Relaxed structures: I-42d CuInTe2(001) on P4/nmm SrTiN2(001)

2 cells of CuInTe2(001) on 5 of SrTiN2(001), with [110] along [120]; the film is strained by −1.3% and −1.3% in the plane and +1.8% along its normal. The learned potential PET-MAD placed the film on the substrate, for up to three pairs of terminations. DFT then relaxed up to 6 Å on each side of the interface, with the rest of the substrate held and the rest of the film rigid, and the same atoms of each slab alone.

The interface (16 Cu, 16 In, 60 N, 30 Sr, 32 Te and 30 Ti atoms), relaxed in r2SCAN+rVV10:
184
Lattice="3.877 7.7541 0 -7.7541 3.877 0 0 0 64" pbc="T T F"
Sr -3.87 1.942 7.434
Sr 0.007 1.942 7.434
Sr -3.87 5.819 7.434
Sr 0.007 5.819 7.434
Sr -3.87 9.696 7.434
N -5.812 3.877 7.591
N -1.935 3.877 7.591
N -5.812 7.754 7.591
N -1.935 7.754 7.591
N 1.942 7.754 7.591
Ti -5.814 3.88 9.406
Ti -1.937 3.88 9.406
Ti 1.94 3.88 9.406
Ti -1.937 7.757 9.406
Ti 1.941 7.757 9.406
N -0.002 0.002 10.066
N -1.942 1.941 10.068
N -3.879 3.879 10.066
N -0.002 3.879 10.066
N -5.819 5.818 10.068
N -1.942 5.818 10.068
N 1.935 5.818 10.068
N -3.879 7.756 10.066
N -0.002 7.756 10.066
N -1.942 9.695 10.068
Ti -3.877 1.94 10.724
Ti 0 1.94 10.724
Ti -3.877 5.817 10.724
Ti 0 5.817 10.724
Ti -3.877 9.694 10.724
N -3.877 1.939 12.552
N 0 1.938 12.552
N -3.877 5.816 12.552
N 0 5.816 12.552
N -3.877 9.693 12.552
Sr -5.816 3.877 12.659
Sr -1.939 3.877 12.659
Sr 1.939 3.877 12.659
Sr -1.939 7.754 12.659
Sr 1.938 7.754 12.659
Sr -3.877 1.939 15.148
Sr 0 1.938 15.148
Sr -3.877 5.816 15.148
Sr 0 5.816 15.148
Sr -3.877 9.693 15.148
N -5.816 3.877 15.255
N -1.939 3.877 15.255
N 1.939 3.877 15.255
N -1.939 7.754 15.255
N 1.938 7.754 15.255
Ti -5.816 3.877 17.083
Ti -1.939 3.877 17.083
Ti 1.939 3.877 17.083
Ti -1.939 7.754 17.083
Ti 1.938 7.754 17.083
N 0 0 17.75
N -1.939 1.938 17.75
N -3.877 3.877 17.75
N 0 3.877 17.75
N -5.816 5.816 17.75
N -1.939 5.816 17.75
N 1.939 5.816 17.75
N -3.877 7.754 17.75
N 0 7.754 17.75
N -1.939 9.693 17.75
Ti -3.877 1.939 18.416
Ti 0 1.938 18.416
Ti -3.877 5.816 18.416
Ti 0 5.816 18.416
Ti -3.877 9.693 18.416
N -3.877 1.939 20.244
N 0 1.938 20.244
N -3.877 5.816 20.244
N 0 5.816 20.244
N -3.877 9.693 20.244
Sr -5.816 3.877 20.351
Sr -1.939 3.877 20.351
Sr 1.939 3.877 20.351
Sr -1.939 7.754 20.351
Sr 1.938 7.754 20.351
Sr -3.877 1.939 22.841
Sr 0 1.938 22.841
Sr -3.877 5.816 22.841
Sr 0 5.816 22.841
Sr -3.877 9.693 22.841
N -5.816 3.877 22.947
N -1.939 3.877 22.947
N 1.939 3.877 22.947
N -1.939 7.754 22.947
N 1.938 7.754 22.947
Ti -5.814 3.879 24.776
Ti -1.94 3.873 24.775
Ti -5.813 7.754 24.775
Ti -1.935 7.754 24.771
Ti 1.944 7.751 24.773
N -1.932 1.93 25.398
N -3.873 3.88 25.42
N 0.001 3.898 25.416
N -5.814 5.824 25.424
N -1.913 5.815 25.399
N 0.008 7.722 25.423
N -3.872 7.757 25.387
N 3.877 7.753 25.437
N -1.934 9.691 25.404
N 1.919 5.812 25.453
Ti 0.004 1.956 26.101
Ti -3.855 5.824 26.081
Ti -0.007 5.804 26.107
Ti -3.87 9.684 26.095
Ti 0.005 9.677 26.079
N -0.004 1.942 27.902
N -3.845 5.866 27.874
N -3.85 9.68 27.893
N 0.016 9.652 27.866
N -0.045 5.785 27.97
Sr -5.814 3.87 28.137
Sr 2.035 7.81 28.103
Sr -5.738 7.662 28.209
Sr -1.963 7.846 28.247
Sr -2.062 3.823 28.291
Te 0.18 5.898 30.083
Te -4.162 4.094 30.978
In -3.362 6.75 31.744
In 1.437 7.113 32.628
Cu -5.404 3.002 32.8
Cu 0.313 4.806 33.08
Te -5.471 7.443 33.874
Te -1.905 5.384 33.988
Te 0.252 9.461 33.98
Te -3.692 11.054 33.951
In -6.667 5.481 35.478
Cu -4.732 9.29 35.511
Cu -2.763 3.53 35.553
In -0.86 7.433 35.563
Te -1.043 2.501 37.117
Te -4.516 4.567 37.116
Te 1.3 6.506 37.116
Te -2.981 8.317 37.117
In 0.127 4.505 38.696
Cu -3.749 6.442 38.695
Cu 2.066 8.381 38.695
In -1.812 10.321 38.696
Te -1.874 5.68 40.275
Te -5.62 7.216 40.274
Te 0.195 9.155 40.274
Te -3.812 11.496 40.275
In -2.776 3.541 41.853
Cu -6.652 5.479 41.852
Cu -0.837 7.417 41.852
In -4.715 9.356 41.853
Te -0.639 2.629 43.43
Te -4.92 4.44 43.431
Te 0.896 6.378 43.431
Te -2.577 8.444 43.43
Cu 0.128 4.504 45.009
In -3.75 6.444 45.01
In 2.065 8.382 45.01
Cu -1.811 10.319 45.009
Te -1.743 5.278 46.588
Te -5.751 7.619 46.589
Te 0.065 9.557 46.589
Te -3.682 11.093 46.588
Cu -2.775 3.54 48.166
In -6.654 5.479 48.167
In -0.838 7.418 48.167
Cu -4.714 9.356 48.166
Te -1.043 2.501 49.745
Te -4.516 4.567 49.744
Te 1.3 6.506 49.744
Te -2.981 8.317 49.745
In 0.114 4.543 51.304
Cu -3.758 6.423 51.34
Cu 2.057 8.361 51.34
In -1.824 10.358 51.304
Te -1.881 5.662 52.941
Te -5.683 7.185 52.897
Te 0.132 9.123 52.897
Te -3.82 11.477 52.941
In -2.163 3.225 54.295
In -4.102 9.041 54.295
Cu 0.484 1.973 54.388
Cu -1.455 7.788 54.388
Te -0.866 2.341 56.427
Te -2.805 8.156 56.427

The strained slab of I-42d CuInTe2(001) alone (16 Cu, 16 In and 32 Te atoms), relaxed in r2SCAN+rVV10:
64
Lattice="3.877 7.7541 0 -7.7541 3.877 0 0 0 40.32" pbc="T T F"
Te -4.539 4.223 7.177
Te 1.286 6.156 7.177
Cu -5.374 3.123 9.232
Cu 0.441 5.062 9.232
In -3.998 5.747 9.259
In 1.82 7.684 9.259
Te -1.629 5.186 10.699
Te -5.697 7.508 10.654
Te 0.12 9.446 10.653
Te -3.567 11.001 10.7
Cu -2.708 3.421 12.251
In -6.613 5.41 12.287
In -0.798 7.349 12.287
Cu -4.647 9.237 12.251
Te -0.999 2.388 13.846
Te -4.472 4.455 13.845
Te 1.344 6.393 13.845
Te -2.937 8.204 13.846
In 0.171 4.392 15.425
Cu -3.705 6.329 15.424
Cu 2.11 8.268 15.424
In -1.768 10.208 15.425
Te -1.83 5.567 17.004
Te -5.576 7.103 17.003
Te 0.239 9.042 17.003
Te -3.768 11.383 17.004
In -2.733 3.428 18.582
Cu -6.608 5.366 18.581
Cu -0.793 7.304 18.581
In -4.671 9.243 18.582
Te -0.595 2.516 20.159
Te -4.876 4.327 20.16
Te 0.94 6.265 20.16
Te -2.533 8.332 20.159
Cu 0.172 4.391 21.738
In -3.706 6.331 21.739
In 2.109 8.269 21.739
Cu -1.767 10.206 21.738
Te -1.699 5.165 23.317
Te -5.707 7.506 23.318
Te 0.109 9.444 23.318
Te -3.638 10.98 23.317
Cu -2.731 3.428 24.895
In -6.61 5.367 24.896
In -0.794 7.305 24.896
Cu -4.67 9.243 24.895
Te -0.999 2.388 26.474
Te -4.472 4.455 26.473
Te 1.344 6.393 26.473
Te -2.937 8.204 26.474
In 0.158 4.43 28.033
In -1.78 10.245 28.033
Cu -3.714 6.31 28.069
Cu 2.101 8.249 28.069
Te -5.639 7.072 29.626
Te 0.176 9.01 29.626
Te -1.837 5.549 29.67
Te -3.776 11.364 29.67
In -2.119 3.112 31.024
In -4.058 8.928 31.024
Cu 0.528 1.86 31.117
Cu -1.411 7.675 31.117
Te -0.822 2.228 33.156
Te -2.761 8.043 33.156
